Relaxed point defects in Bi5Se8 (F-43m)

Each is one defect in a periodic cell, named by the atoms that it adds and removes. Nearby atoms may have rearranged, and its site needn't be the most stable one. Unless it was free, the lattice is the bulk crystal's, which may come from another functional.

One Se vacancy (Bi20Se31), relaxed in r2SCAN+rVV10:
51
Lattice="0 11.968 0 -11.968 0 0 0 0 11.968" pbc="T T T"
Bi -11.759 0.209 0.209
Bi -7.349 1.38 1.38
Bi -10.588 4.619 1.38
Se -1.492 4.579 1.449
Bi -1.419 7.395 1.374
Se -7.389 10.476 1.449
Bi -4.573 10.549 1.374
Se -1.461 10.507 1.45
Se -4.669 1.509 1.509
Se -7.585 4.383 1.534
Se -10.459 7.299 1.509
Se -4.367 7.601 1.562
Se -7.585 1.534 4.383
Se -10.434 4.383 4.383
Se -1.596 7.542 4.4
Se -4.426 10.372 4.4
Se -4.547 4.512 4.512
Se -7.456 7.421 4.512
Bi -10.588 1.38 4.619
Se -1.492 1.449 4.579
Bi -7.388 4.58 4.58
Bi -4.603 7.365 4.595
Se -10.519 10.476 4.579
Bi -1.407 10.561 4.563
Bi -0.013 5.985 5.985
Bi -5.983 11.955 5.985
Se -10.459 1.509 7.299
Bi -1.419 1.374 7.395
Se -7.456 4.512 7.421
Bi -4.603 4.595 7.365
Bi -7.373 7.365 7.365
Se -4.531 7.437 7.437
Bi -10.594 10.549 7.395
Se -1.473 10.495 7.39
Se -1.596 4.4 7.542
Se -7.568 10.372 7.542
Se -4.367 1.562 7.601
Se -10.406 7.601 7.601
Se -4.426 4.4 10.372
Se -7.568 7.542 10.372
Se -7.389 1.449 10.476
Bi -4.573 1.374 10.549
Se -1.461 1.45 10.507
Se -10.519 4.579 10.476
Bi -10.594 7.395 10.549
Se -1.473 7.39 10.495
Se -10.518 10.507 10.507
Se -4.578 10.495 10.495
Bi -1.407 4.563 10.561
Bi -7.405 10.561 10.561
Bi -5.983 5.985 11.955
